Relaxed structures: amorphous SiO2/HfO2 with an oxide layer of 75% Cs and 25% La

Each slab has the added oxide between SiO2 below and HfO2 above. Learned potentials melted, quenched and relaxed it. DFT then relaxed only its middle, for up to 12 steps.

A slab (Cs6Hf24La2O102Si24), relaxed in r2SCAN:
158
Lattice="10.5 0 0 0 10.5 0 0 0 30" pbc="T T F"
O 0.8 4.905 5.127
O 2.121 7.28 5.111
O 3.674 9.359 5.417
O 4.831 1.484 5.521
O 0.813 2.128 5.473
O 10.127 7.461 5.482
O 3.021 3.514 5.588
Si 0.868 6.426 5.695
O 6.137 9.443 5.752
Si 1.425 3.586 5.876
O 0.05 10.174 5.886
Si 4.831 10.38 5.995
Si 3.241 7.932 6.083
Si 4.372 2.923 6.277
O 5.405 4.219 6.261
O 4.287 6.705 6.268
Si 9.913 8.779 6.436
O 6.742 6.724 6.504
Si 0.687 0.964 6.623
Si 6.857 8.357 6.748
O 8.355 8.876 6.666
Si 5.452 5.758 6.875
O 1.055 6.288 7.314
O 2.126 0.716 7.365
O 1.073 3.748 7.451
O 2.691 8.242 7.601
O 4.603 10.493 7.587
O 10.264 1.556 7.846
O 4.023 2.496 7.82
O 0.096 8.623 7.898
Si 3.498 0.993 8.218
Si 1.317 7.613 8.204
O 6.269 8.581 8.234
O 5.309 5.519 8.481
Si 0.381 2.865 8.605
O 9.541 3.829 8.787
O 9.019 6.547 9.172
Si 4.692 4.517 9.53
O 8.881 9.407 9.556
O 1.516 7.2 9.741
O 3.328 0.767 9.787
Si 9.173 5.016 9.791
O 5.642 3.325 9.868
Si 6.322 8.769 9.866
O 0.985 2.484 10.017
O 7.829 1.925 10.192
Si 8.867 7.881 10.159
Si 8.322 0.329 10.298
O 3.612 5.208 10.437
O 4.87 8.484 10.449
O 6.775 10.269 10.373
O 7.834 4.558 10.593
O 7.328 7.72 10.631
Si 7.01 3.169 10.808
O 10.46 5.186 10.76
Si 0.72 6.58 11.023
O 9.715 0.611 11.064
O 10.037 7.682 11.302
Si 3.153 0.722 11.436
Si 0.322 1.815 11.433
O 1.627 0.946 11.899
O 4.069 1.935 11.974
Si 3.384 5.697 12.024
O 1.804 6.112 12.143
Si 4.64 8.621 12.082
O 3.466 9.774 12.087
O 6.367 3.161 12.29
O 4.09 7.077 12.401
O 10.233 2.789 12.481
O 4.032 4.468 12.84
Si 4.843 2.962 12.987
O 5.777 8.883 13.109
Cs 10.056 5.053 14.235
Cs 10.051 10.471 14.245
O 4.948 2.568 14.481
Cs 6.108 6.316 14.666
O 9.731 7.78 14.911
Cs 4.661 10.257 15.603
Cs 2.458 3.035 16.216
Cs 7.221 2.637 16.493
La 1.444 7.45 16.696
La 8.563 8.333 16.74
O 3.147 5.908 16.825
O 7.032 10.127 16.866
O 10.349 5.898 16.956
O 10.409 9.686 17.005
O 4.968 1.318 18.516
O 1.679 1.219 18.595
O 8.688 1.285 18.558
O 5.195 4.08 18.617
O 8.337 6.66 18.593
O 1.929 9.12 18.625
O 1.533 4.047 18.659
O 8.517 4.094 18.718
O 5.248 6.593 18.668
O 5.017 9.326 18.741
Hf 3.433 5.473 18.829
O 1.577 6.541 18.797
Hf 6.807 0.04 18.88
Hf 10.362 0.066 18.877
Hf 10.318 5.34 18.912
O 8.578 9.299 18.895
Hf 3.368 0.108 19.178
Hf 6.819 5.385 19.219
Hf 8.646 2.648 20.18
Hf 1.591 2.725 20.192
Hf 5.069 2.724 20.163
Hf 5.115 7.962 20.249
O 6.831 1.601 20.259
Hf 1.617 7.948 20.277
Hf 8.552 7.906 20.316
O 10.387 1.572 20.39
O 3.404 6.838 20.386
O 10.264 6.811 20.372
O 3.355 1.573 20.537
O 3.377 4.108 20.571
O 10.475 9.355 20.606
O 6.81 4.063 20.728
O 10.338 4.072 20.656
O 6.835 6.778 20.67
O 6.797 9.344 20.661
O 3.349 9.345 20.763
O 1.602 2.943 22.346
O 5.099 2.944 22.348
O 8.601 2.939 22.35
O 1.601 8.191 22.362
O 5.099 8.192 22.362
O 8.6 8.188 22.36
O 1.601 0.217 22.549
O 1.6 5.469 22.547
O 8.603 5.467 22.547
O 5.104 0.217 22.551
O 8.601 0.212 22.554
O 5.106 5.469 22.552
Hf 3.352 4.357 22.832
Hf 6.854 4.355 22.835
Hf 10.351 4.354 22.832
Hf 3.352 9.604 22.845
Hf 6.85 9.602 22.847
Hf 10.353 9.602 22.845
Hf 1.603 1.693 23.931
Hf 5.102 1.693 23.932
Hf 8.602 1.688 23.934
Hf 1.602 6.936 23.941
Hf 5.104 6.938 23.943
Hf 8.603 6.935 23.941
O 3.348 2.985 24.303
O 6.848 2.982 24.305
O 10.355 2.983 24.302
O 3.35 8.23 24.317
O 6.847 8.229 24.319
O 10.352 8.23 24.317
O 3.352 0.546 24.362
O 6.852 0.543 24.367
O 10.352 0.545 24.364
O 3.352 5.79 24.361
O 6.857 5.788 24.365
O 10.351 5.789 24.363

A slab (Cs6Hf24La2O102Si24), relaxed in r2SCAN:
158
Lattice="10.5 0 0 0 10.5 0 0 0 30" pbc="T T F"
O 8.537 1.519 5.237
O 7.318 6.586 5.34
O 7.627 9.33 5.274
O 8.149 4.062 5.512
O 9.685 7.836 5.47
O 0.241 3.421 5.58
O 1.026 5.926 5.744
Si 9.214 2.897 5.897
O 5.529 4.662 5.884
Si 8.112 7.9 5.904
Si 7.677 0.293 5.968
O 2.837 4.144 6.132
Si 7.079 5.138 6.074
Si 0.442 7.311 6.322
O 6.146 0.677 6.402
Si 1.261 4.443 6.381
O 1.574 8.473 6.588
Si 4.309 4.074 6.81
O 4.557 2.524 7.122
O 8.451 0.153 7.386
O 9.367 2.627 7.495
O 7.882 7.853 7.525
Si 5.653 1.527 7.721
O 7.405 5.312 7.666
O 10.353 6.924 7.773
O 3.285 7.091 7.886
O 0.984 4.418 8.001
Si 2.449 8.462 7.972
O 4.376 4.827 8.245
Si 8.473 1.536 8.255
O 7.002 2.208 8.324
O 3.362 9.729 8.32
Si 7.291 6.694 8.514
O 5.745 7.101 8.662
Si 4.351 6.326 8.82
O 5.275 0.657 9
Si 10.491 3.814 9.114
Si 10.493 7.723 9.259
O 1.508 8.266 9.272
O 9.636 9.103 9.527
Si 3.9 0.067 9.582
O 9.186 1.214 9.618
O 9.176 4.323 9.672
O 2.93 1.343 9.755
O 0.87 2.833 9.994
O 7.865 6.664 9.964
O 4.019 6.141 10.426
Si 9.739 10.432 10.454
O 10.271 6.831 10.605
Si 1.683 1.651 10.711
O 0.768 0.319 10.838
O 4.086 9.74 10.916
Cs 7.106 2.617 11.301
Si 8.758 6.726 11.298
O 4.269 3.731 11.556
O 8.859 0.003 11.771
Si 4.512 5.355 11.798
O 6.053 5.689 12.106
O 8.375 8.074 12.066
O 2.18 2.158 12.154
O 6.362 9.867 12.151
O 8.579 5.568 12.383
Si 4.757 10.094 12.421
O 4.641 1.276 12.488
Si 3.713 2.585 12.603
Si 7.861 9.502 12.64
O 3.652 5.689 13.136
Cs 1.62 7.93 13.098
Si 7.159 5.358 13.343
O 4.033 9.32 13.542
O 7.124 3.837 13.731
Cs 10.006 3.464 13.863
O 3.616 3.229 14.066
O 8.144 9.749 14.156
Si 3.578 4.812 14.578
O 7.125 6.382 14.578
O 2.125 5.138 15.154
O 4.766 5.053 15.616
Cs 6.257 1.605 15.652
O 0.336 7.472 15.862
La 8.979 8.829 16.112
Cs 1.076 1.303 16.157
Cs 3.722 8.124 16.326
O 3.606 0.564 16.502
Hf 6.608 5.691 16.539
O 10.275 4.129 16.606
Hf 0.866 5.746 16.685
O 8.719 0.375 17.041
O 7.62 4.166 16.978
O 7.83 7.182 17.245
O 2.219 5.669 18.108
O 5.469 5.795 18.23
Hf 3.769 0.473 18.36
Hf 9.115 3.963 18.389
O 5.126 9.432 18.362
O 5.2 2.055 18.456
La 3.79 4.004 18.501
O 10.252 5.853 18.499
O 10.319 2.24 18.567
O 9.764 9.053 18.723
Hf 8.996 0.662 18.946
O 2.498 2.066 18.854
O 2.108 9.911 18.878
Hf 8.823 7.217 19.111
O 7.935 2.495 19.244
O 7.955 5.344 19.511
O 7.323 0.167 19.964
Hf 6.216 2.025 20.125
Hf 1.186 5.78 20.12
O 7.255 7.733 20.115
Hf 0.908 9.066 20.118
Hf 5.84 9.195 20.137
Hf 1.058 2.452 20.177
Hf 6.128 5.901 20.151
O 2.084 7.491 20.24
O 2.307 4.131 20.362
O 5.303 3.978 20.492
O 10.23 4.013 20.498
O 4.806 0.489 20.632
O 10.431 0.523 20.575
O 10.1 7.349 20.685
O 4.862 7.436 20.667
O 0.88 2.22 22.293
O 6.127 2.225 22.273
O 0.878 5.725 22.296
O 6.125 5.729 22.275
O 0.879 9.227 22.295
O 6.125 9.236 22.271
O 3.598 2.227 22.477
O 8.852 2.222 22.481
O 3.596 5.729 22.473
O 8.853 5.726 22.483
O 3.596 9.228 22.475
O 8.852 9.225 22.479
Hf 4.715 0.478 22.756
Hf 9.97 0.474 22.776
Hf 4.714 3.978 22.756
Hf 9.967 3.974 22.778
Hf 4.713 7.48 22.754
Hf 9.968 7.476 22.778
Hf 2.134 2.224 23.875
Hf 7.375 2.223 23.862
Hf 2.134 5.726 23.876
Hf 7.375 5.727 23.862
Hf 2.134 9.226 23.876
Hf 7.375 9.227 23.86
O 6.083 0.483 24.232
O 6.082 3.98 24.229
O 6.083 7.485 24.225
O 0.839 0.478 24.253
O 3.283 0.475 24.293
O 8.525 0.473 24.294
O 0.837 3.975 24.252
O 3.281 3.978 24.291
O 8.521 3.973 24.293
O 0.838 7.477 24.253
O 3.283 7.476 24.292
O 8.523 7.477 24.295

A slab (Cs6Hf24La2O102Si24), relaxed in r2SCAN:
158
Lattice="10.5 0 0 0 10.5 0 0 0 30" pbc="T T F"
O 0.289 7.352 5.174
O 8.168 8.371 5.172
O 7.539 0.433 5.332
O 5.524 9.154 5.304
O 8.546 5.795 5.382
O 2.95 8.216 5.379
O 7.878 3.098 5.708
Si 9.219 7.242 5.707
Si 7.068 9.426 5.774
O 3.415 0.221 6.034
Si 4.06 9.236 6.033
O 9.895 1.526 6.101
O 10.325 4.081 6.079
Si 1.636 7.568 6.1
Si 8.265 1.59 6.209
O 1.94 2.366 6.228
Si 8.732 4.411 6.2
Si 0.412 2.685 6.644
O 2.099 6.208 6.873
Si 2.875 1.327 7.078
O 9.375 7.399 7.324
O 1.203 8.597 7.29
O 7.112 9.356 7.406
O 4.313 8.902 7.585
O 4.19 2.051 7.724
O 8.316 4.594 7.744
O 7.849 1.303 7.788
O 9.588 9.929 8.038
Si 10.303 8.498 8.088
O 1.874 0.763 8.268
O 0.317 2.795 8.273
O 5.764 4.244 8.273
O 3.12 4.274 8.298
Si 2.657 5.803 8.348
Si 8.041 10.284 8.374
Si 4.426 3.384 8.627
Si 7.132 5.03 8.747
O 3.954 6.67 8.804
O 6.977 6.663 8.953
Si 4.052 8.246 9.049
Si 0.884 1.641 9.239
O 1.598 6.13 9.541
O 0.021 8.173 9.638
O 7.71 9.443 9.752
O 2.679 8.555 9.884
Si 6.908 7.979 9.967
O 5.345 8.462 10.003
O 10.195 0.841 10.084
O 7.728 4.366 10.056
O 4.555 3.014 10.232
Si 1.378 7.574 10.335
O 1.358 2.413 10.629
Si 0.034 1.769 11.438
O 7.51 7.487 11.38
Si 8.049 3.846 11.516
Si 5.138 2.616 11.714
O 9.328 2.838 11.655
O 5.266 1.003 11.893
O 1.093 7.532 11.877
O 6.665 3.154 11.962
O 8.485 5.136 12.374
La 9.448 9.179 12.538
O 0.439 0.914 12.69
Cs 3.923 7.55 12.688
Si 7.64 6.521 12.778
O 7.53 10.45 12.932
O 4.232 3.179 12.973
Si 6.083 0.473 13.248
Cs 1.219 4.564 13.242
O 6.24 6.155 13.365
O 8.652 7.36 13.694
O 5.139 9.872 14.022
O 5.95 1.743 14.307
O 2.611 9.581 14.493
Si 4.56 2.631 14.551
O 10.13 9.723 14.576
Hf 1.051 0.491 14.775
O 3.476 1.403 14.857
Cs 7.628 3.839 14.971
Si 3.926 10.295 15.085
O 0.37 2.349 15.214
O 4.681 3.736 15.669
Cs 0.83 7.503 15.924
Cs 6.287 7.577 15.863
O 4.467 9.963 16.56
O 1.366 0.031 16.664
O 9.262 4.303 16.95
O 1.604 4.663 16.873
Hf 0.313 3.192 16.998
Cs 8.603 10.114 17.222
La 4.931 4.673 18.135
O 10.471 1.594 18.294
O 6.976 3.587 18.259
O 3.183 6.616 18.321
O 6.454 0.924 18.404
O 3.301 1.397 18.419
O 6.943 6.222 18.396
O 10.138 6.49 18.499
Hf 1.526 0.168 18.612
Hf 4.789 10.426 18.581
Hf 1.5 5.461 18.736
Hf 8.524 4.894 18.775
O 0.36 9.197 19.108
O 0.105 4.005 19.172
O 5.346 8.576 19.223
O 2.78 4.077 19.375
O 3.01 9.474 19.39
O 8.271 8.666 19.778
Hf 6.792 2.241 19.898
Hf 6.792 7.406 20.035
Hf 3.464 7.628 20.005
O 5.139 3.423 20.06
Hf 9.995 7.739 20.067
Hf 10.034 2.296 20.175
Hf 3.409 2.396 20.171
O 8.409 3.529 20.276
O 4.951 0.922 20.535
O 8.51 1.046 20.546
O 1.476 1.327 20.498
O 1.554 6.666 20.48
O 8.5 6.195 20.568
O 4.985 6.367 20.566
O 3.252 2.258 22.211
O 6.748 2.255 22.209
O 10.252 2.253 22.209
O 3.244 7.507 22.205
O 6.751 7.504 22.207
O 10.254 7.504 22.207
O 3.25 4.98 22.4
O 6.752 4.979 22.401
O 10.251 4.975 22.396
O 3.251 10.232 22.402
O 6.751 10.228 22.399
O 10.251 10.228 22.398
Hf 1.502 0.848 22.692
Hf 5.002 0.849 22.693
Hf 8.502 0.846 22.691
Hf 1.5 6.098 22.689
Hf 5 6.096 22.688
Hf 8.502 6.095 22.689
Hf 3.25 3.513 23.793
Hf 6.75 3.511 23.792
Hf 10.251 3.511 23.791
Hf 3.249 8.761 23.789
Hf 6.75 8.761 23.789
Hf 10.251 8.76 23.79
O 1.501 2.22 24.165
O 5.002 2.221 24.166
O 8.5 2.22 24.161
O 1.498 4.662 24.218
O 5 4.663 24.218
O 8.502 4.662 24.219
O 1.5 7.469 24.163
O 4.997 7.471 24.156
O 8.502 7.469 24.159
O 1.499 9.912 24.219
O 5.001 9.911 24.218
O 8.5 9.91 24.218

A slab (Cs6Hf24La2O102Si24), relaxed in r2SCAN:
158
Lattice="10.5 0 0 0 10.5 0 0 0 30" pbc="T T F"
O 8.62 4.161 5.081
O 0.747 5.16 5.239
O 5.714 4.137 5.273
O 2.702 7.331 5.366
O 5.277 7.773 5.553
O 3.892 2.138 5.701
O 7.341 6.293 5.69
Si 7.195 4.681 5.751
Si 10.064 4.243 5.9
O 3.81 9.864 5.878
O 3.202 4.806 5.989
Si 2.022 5.938 5.955
Si 4.367 3.67 6.123
Si 3.845 8.242 6.12
O 0.061 2.708 6.25
O 7.486 8.92 6.339
Si 6.628 7.547 6.406
O 9.301 0.423 6.519
Si 3.911 0.792 6.659
Si 8.727 9.537 7.17
O 7.202 4.192 7.289
O 1.394 6.51 7.338
O 9.757 8.275 7.252
Si 9.943 1.676 7.374
O 9.688 4.899 7.352
O 2.667 0.768 7.669
O 5.21 1.019 7.655
O 4.679 3.568 7.713
O 3.847 7.892 7.724
O 6.277 7.185 7.973
Si 0.535 7.675 8.059
Si 8.517 4.153 8.209
O 8.979 2.593 8.325
O 1.433 8.998 8.302
O 0.371 0.977 8.505
Si 5.148 2.332 8.641
O 8.257 10.079 8.62
Si 1.675 0.043 8.706
Si 4.896 7.31 8.831
Cs 1.649 3.796 8.919
O 6.483 2.798 9.43
O 4.08 5.995 9.445
O 8.383 5.036 9.488
O 0.033 7.056 9.454
O 4.051 2.047 9.77
O 2.236 0.079 10.203
O 5.287 8.113 10.171
Si 8.292 10.151 10.267
O 7.557 8.877 10.85
O 9.813 10.094 10.756
O 7.678 1.063 10.864
O 1.84 5.966 10.931
Si 6.975 2.495 10.97
Si 3.473 5.713 10.977
Si 0.425 6.775 11.02
Si 8.234 5.287 11.068
O 3.514 4.081 11.206
Si 4.078 2.589 11.304
O 7.081 6.353 11.317
Si 6.396 7.886 11.416
O 7.874 3.736 11.565
O 9.721 5.765 11.565
Si 2.468 0.143 11.838
O 0.556 8.129 11.836
O 5.604 2.466 11.862
O 3.051 1.682 12.122
O 4.291 6.383 12.112
Si 10.31 9.559 12.254
O 1.016 0.157 12.543
O 3.412 9.594 12.515
O 6.011 8.231 12.904
Cs 0.743 3.434 13.08
O 9.337 9.476 13.449
La 3.88 7.776 13.841
O 2.006 6.574 14.003
Cs 4.74 2.177 15.018
O 2.699 4.293 15.319
Si 2.062 5.81 15.435
O 0.37 2.345 15.538
Cs 7.538 9.018 15.547
Cs 0.978 9.969 15.806
Cs 8.266 3.355 16.024
O 0.584 5.492 16.075
O 3.126 6.705 16.341
O 6.692 1.043 16.616
Hf 1.499 3.301 16.706
O 2.855 1.869 17.095
La 10.153 6.372 18.227
O 8.042 7.606 18.347
O 1.542 7.823 18.268
O 0.354 2.89 18.356
O 1.83 4.947 18.371
O 5.051 7.566 18.418
Hf 6.65 0.836 18.493
O 8.148 4.978 18.474
Hf 3.204 6.54 18.479
O 4.816 10.194 18.466
O 8.549 10.261 18.518
O 4.856 5.073 18.552
O 1.321 0.155 18.748
Hf 3.322 1.03 18.861
O 8.097 2.222 19.032
Hf 6.583 6.31 18.987
O 5.204 2.175 19.118
Hf 9.98 1.158 19.184
O 2.892 2.579 20.047
Hf 8.367 8.85 20.037
Hf 1.389 8.953 20
Hf 1.289 3.824 20.074
Hf 4.641 3.83 20.096
Hf 8.507 3.831 20.118
O 10.139 7.861 20.067
Hf 4.899 8.88 20.076
O 3.15 7.77 20.161
O 10.132 5.09 20.422
O 6.63 10.214 20.449
O 6.589 4.767 20.535
O 6.619 7.615 20.496
O 3.188 10.266 20.545
O 10.134 2.519 20.647
O 3.054 5.07 20.576
O 10.065 10.272 20.629
O 1.351 3.856 22.209
O 4.85 3.861 22.207
O 8.358 3.856 22.209
O 1.355 9.105 22.217
O 4.854 9.11 22.215
O 8.363 9.105 22.218
O 1.35 1.133 22.412
O 4.852 1.135 22.407
O 8.355 1.132 22.411
O 1.353 6.384 22.41
O 4.854 6.388 22.402
O 8.355 6.385 22.407
Hf 3.101 0.022 22.7
Hf 6.602 0.023 22.699
Hf 10.104 0.019 22.703
Hf 3.104 5.273 22.691
Hf 6.603 5.274 22.69
Hf 10.104 5.271 22.695
Hf 1.351 2.611 23.797
Hf 4.851 2.611 23.791
Hf 8.353 2.608 23.795
Hf 1.354 7.856 23.802
Hf 4.856 7.858 23.797
Hf 8.357 7.855 23.8
O 3.102 1.465 24.222
O 6.6 1.465 24.22
O 10.101 1.463 24.225
O 3.101 3.906 24.166
O 6.6 3.905 24.161
O 10.102 3.904 24.171
O 3.108 6.711 24.219
O 6.604 6.711 24.218
O 10.103 6.71 24.223
O 3.103 9.154 24.173
O 6.605 9.153 24.171
O 10.107 9.152 24.18

A slab (Cs6Hf24La2O102Si24), relaxed in r2SCAN:
158
Lattice="10.5 0 0 0 10.5 0 0 0 30" pbc="T T F"
O 6.755 5.609 5.214
O 3.919 6.022 5.204
O 9.316 6.219 5.222
O 10.026 8.776 5.221
O 8.464 3.611 5.388
O 1.366 6.71 5.387
O 8.96 0.891 5.603
Si 8.218 5.173 5.787
Si 10.4 7.28 5.788
O 2.693 2.35 5.901
Si 5.292 5.45 5.888
O 5.055 3.831 5.955
O 0.951 0.298 6.068
Si 9.948 10.167 6.071
Si 2.692 6.386 6.239
Si 8.991 2.382 6.308
O 4.995 1.237 6.596
Si 4.161 2.634 6.573
O 0.071 2.704 6.58
Si 1.38 1.749 6.667
O 3.12 7.67 7.133
O 5.299 9.043 7.207
O 2.547 5.173 7.332
O 5.401 6.365 7.255
O 8.339 5.241 7.407
O 10.437 7.407 7.419
O 9.418 9.768 7.569
Si 5.199 0.071 7.722
O 8.08 2.36 7.661
Si 4.609 7.704 7.79
O 3.86 3.095 8.095
O 1.715 1.569 8.23
O 6.625 0.3 8.429
Si 9.597 8.398 8.419
O 3.906 0.121 8.7
Si 3.162 4.442 8.659
O 8.208 7.57 8.688
Si 8.342 5.941 8.847
Si 7.418 1.629 8.915
Si 2.651 0.98 9.404
O 1.747 4.082 9.419
O 4.247 7.783 9.394
O 9.845 5.558 9.507
O 6.419 2.734 9.616
O 4.251 5.049 9.671
O 7.291 5.242 9.807
O 10.437 8.566 9.767
O 1.859 6.484 9.906
O 8.514 1.181 10.004
O 1.551 0.052 10.087
Si 0.816 5.219 10.133
Si 3.091 7.346 10.494
O 3.193 1.917 10.6
Si 6.893 3.917 10.637
Si 0.915 9.313 10.827
Si 4.37 5.057 11.305
O 2.302 8.518 11.267
Si 8.884 1.835 11.454
O 10.343 2.445 11.479
O 7.959 3.198 11.597
Cs 5.595 9.885 11.578
O 5.869 4.604 11.69
O 0.698 4.86 11.711
O 3.958 6.586 11.674
O 3.459 4.039 12.072
O 0.094 9.629 12.139
Si 3.219 2.397 12.207
O 8.01 8.67 12.17
O 8.572 0.756 12.601
Si 0.467 3.466 12.623
Si 9.065 9.629 12.853
O 4.29 1.589 13.005
O 1.787 2.566 12.966
Cs 7.897 6.279 13.717
O 10.135 3.861 13.912
Cs 6.735 2.557 14.29
O 9.388 9.344 14.4
Cs 1.224 7.239 14.509
Cs 3.753 3.714 16.043
Cs 4.064 10.297 15.998
O 8.535 1.65 16.363
La 9.548 3.642 16.374
O 7.792 5.183 16.385
La 10.126 10.385 16.386
O 0.97 1.85 16.669
O 5.796 1.878 16.706
O 1.518 8.917 16.678
Hf 7.197 1.506 17.921
O 8.398 10.133 18.138
O 5.364 4.3 18.227
O 7.996 3.409 18.328
Hf 7.087 5.375 18.256
O 8.274 7.19 18.343
O 2.902 6.756 18.364
O 5.738 7.132 18.391
O 0.21 3.735 18.479
O 0.411 6.825 18.489
O 5.857 10.337 18.465
Hf 1.482 1.85 18.591
Hf 1.631 8.49 18.609
O 0.526 10.446 18.614
O 3.141 0.801 18.764
O 2.78 3.466 18.787
Hf 7.033 8.689 18.906
Hf 1.714 5.236 19.106
O 3.264 8.826 19.777
Hf 4.507 0.023 19.941
Hf 4.528 3.763 19.924
Hf 4.362 7.011 19.908
O 8.361 1.59 19.964
Hf 9.316 3.433 20.001
O 8.378 5.249 19.966
Hf 9.509 6.983 19.991
Hf 9.539 10.447 20.012
O 0.406 1.854 20.401
O 5.352 1.89 20.353
O 3.176 5.345 20.436
O 0.424 8.662 20.397
O 8.377 8.771 20.391
O 5.705 5.375 20.489
O 5.675 8.731 20.488
O 0.355 5.297 20.552
O 4.46 0.046 22.117
O 9.71 0.051 22.114
O 4.464 3.546 22.117
O 9.713 3.552 22.116
O 9.717 7.044 22.118
O 4.466 7.052 22.12
O 1.735 0.045 22.31
O 6.985 0.047 22.314
O 1.739 3.546 22.312
O 6.989 3.547 22.311
O 1.744 7.045 22.311
O 6.991 7.045 22.313
Hf 0.621 1.796 22.598
Hf 5.87 1.797 22.601
Hf 0.623 5.297 22.601
Hf 5.874 5.296 22.602
Hf 0.624 8.794 22.597
Hf 5.872 8.795 22.602
Hf 3.206 0.045 23.7
Hf 8.456 0.047 23.699
Hf 3.206 3.544 23.701
Hf 8.458 3.547 23.701
Hf 3.21 7.045 23.702
Hf 8.46 7.045 23.701
O 2.057 1.794 24.127
O 4.498 1.796 24.069
O 7.308 1.798 24.128
O 9.748 1.799 24.067
O 2.06 5.296 24.131
O 4.501 5.294 24.07
O 7.311 5.296 24.13
O 9.752 5.296 24.073
O 2.059 8.794 24.127
O 4.501 8.797 24.075
O 7.31 8.795 24.128
O 9.75 8.798 24.065

A slab (Cs6Hf24La2O102Si24), relaxed in r2SCAN:
158
Lattice="10.5 0 0 0 10.5 0 0 0 30" pbc="T T F"
O 10.116 6.56 5.147
O 10.09 9.16 5.078
O 9.346 1.275 5.162
O 9.196 4.045 5.294
O 2.081 8.043 5.387
Si 0.441 7.893 5.659
O 7.469 5.895 5.828
Si 9.087 5.543 5.939
Si 9.2 10.285 5.854
O 4.703 9.292 5.978
O 7.614 9.796 5.95
O 5.853 1.203 6.144
Si 9.341 2.633 6.083
O 4.55 5.86 6.135
Si 3.198 8.731 6.46
Si 6.062 10.117 6.489
O 5.995 3.833 6.605
Si 6.083 5.442 6.601
O 0.166 2.857 6.985
Si 6.465 2.39 7.087
O 8.076 2.392 7.063
O 2.293 9.936 7.054
Si 3.392 6.002 7.336
O 0.282 7.858 7.301
O 10.027 10.475 7.259
O 1.754 5.787 7.402
O 9.614 5.577 7.516
O 3.493 7.612 7.612
O 6.267 6.156 8.044
Si 1.002 10.329 7.954
Si 0.398 6.431 8.111
O 6.15 9.936 8.106
O 3.85 4.76 8.306
O 1.461 1.271 8.535
Si 0.568 2.601 8.527
O 6.029 2.026 8.605
O 1.546 3.711 9.159
Si 6.376 0.574 9.255
Si 6.526 7.115 9.3
O 0.871 9.443 9.299
O 9.733 2.471 9.419
Si 3.085 4.036 9.584
O 7.878 7.741 9.589
O 0.271 6.506 9.692
O 7.897 0.542 9.806
O 3.821 2.698 10.141
O 5.221 7.283 10.234
O 5.296 0.477 10.428
Si 9.039 1.476 10.474
O 3.033 5.085 10.77
Si 0.635 9.712 10.867
O 10.212 0.548 11.136
Si 4.618 1.756 11.197
Si 10.449 6.886 11.247
O 10.283 8.485 11.465
O 8.4 2.385 11.631
O 2.04 9.775 11.622
O 7.085 4.759 11.895
O 9.116 6.29 11.921
Si 5.051 7.577 11.868
O 5.801 2.528 11.97
O 1.267 6.431 12.059
O 4.583 9.09 12.219
O 3.667 1.098 12.314
Si 2.679 5.588 12.277
Si 7.202 3.217 12.396
O 6.563 7.312 12.44
O 3.925 6.642 12.533
Si 7.667 6.09 12.664
Si 3.279 10.025 12.677
O 2.508 4.558 13.441
Cs 0.857 2.332 13.539
Cs 7.423 10.187 13.828
O 7.575 3.074 13.935
O 7.83 5.898 14.229
O 2.856 9.891 14.174
Cs 0.927 7.618 14.71
Hf 7.906 4.29 15.601
O 9.582 5.164 16.427
O 6.179 4.218 16.456
O 8.322 2.622 16.604
Cs 2.951 4.59 16.618
O 9.471 8.15 16.628
O 7.17 10.362 16.776
Cs 2.372 0.051 16.937
Cs 5.834 7.338 16.97
O 10.031 0.601 17.524
La 6.298 2.021 17.49
O 1.407 6.973 17.58
Hf 8.745 9.656 17.702
Hf 9.846 6.525 17.862
La 9.777 2.685 18.425
O 8.284 7.702 18.731
O 4.509 1.095 18.875
O 1.11 3.919 18.925
O 8.584 5.038 18.877
O 3.81 8.66 18.962
O 4.516 4.037 19.24
O 0.759 9.331 19.189
Hf 1.975 7.735 19.328
O 7.586 2.528 19.645
O 7.678 10.019 19.576
O 0.259 6.542 19.864
Hf 4.218 2.371 20.423
O 2.814 6.163 20.387
Hf 7.759 4.455 20.499
O 6.501 6.194 20.524
Hf 7.724 8.104 20.538
Hf 4.252 9.902 20.47
O 2.651 0.936 20.641
O 9.76 1.147 20.645
Hf 1.038 4.86 20.603
Hf 4.601 5.341 20.742
Hf 0.851 10.45 20.782
Hf 7.716 0.915 20.933
O 5.679 1.03 21.083
O 2.754 3.699 21.241
O 9.615 3.965 21.167
O 5.917 8.817 21.184
O 2.493 8.934 21.208
O 5.855 3.699 21.276
O 9.428 8.826 21.281
O 0.771 4.95 22.833
O 4.287 4.947 22.834
O 7.775 4.952 22.835
O 0.776 10.202 22.835
O 4.288 10.197 22.84
O 7.788 10.201 22.837
O 0.776 2.426 23.026
O 4.279 2.421 23.024
O 7.777 2.425 23.028
O 0.782 7.676 23.022
O 4.284 7.674 23.027
O 7.783 7.675 23.033
Hf 2.528 3.54 23.314
Hf 6.028 3.544 23.318
Hf 9.526 3.545 23.317
Hf 2.533 8.793 23.319
Hf 6.035 8.792 23.322
Hf 9.532 8.796 23.319
Hf 0.777 0.96 24.418
Hf 4.28 0.959 24.419
Hf 7.78 0.959 24.419
Hf 0.779 6.21 24.413
Hf 4.282 6.206 24.416
Hf 7.781 6.207 24.42
O 2.529 2.108 24.844
O 6.026 2.11 24.848
O 9.527 2.111 24.846
O 2.529 4.917 24.778
O 6.03 4.917 24.792
O 9.526 4.918 24.788
O 2.53 7.357 24.844
O 6.03 7.359 24.849
O 9.535 7.36 24.846
O 2.53 10.168 24.786
O 6.036 10.169 24.791
O 9.533 10.168 24.793
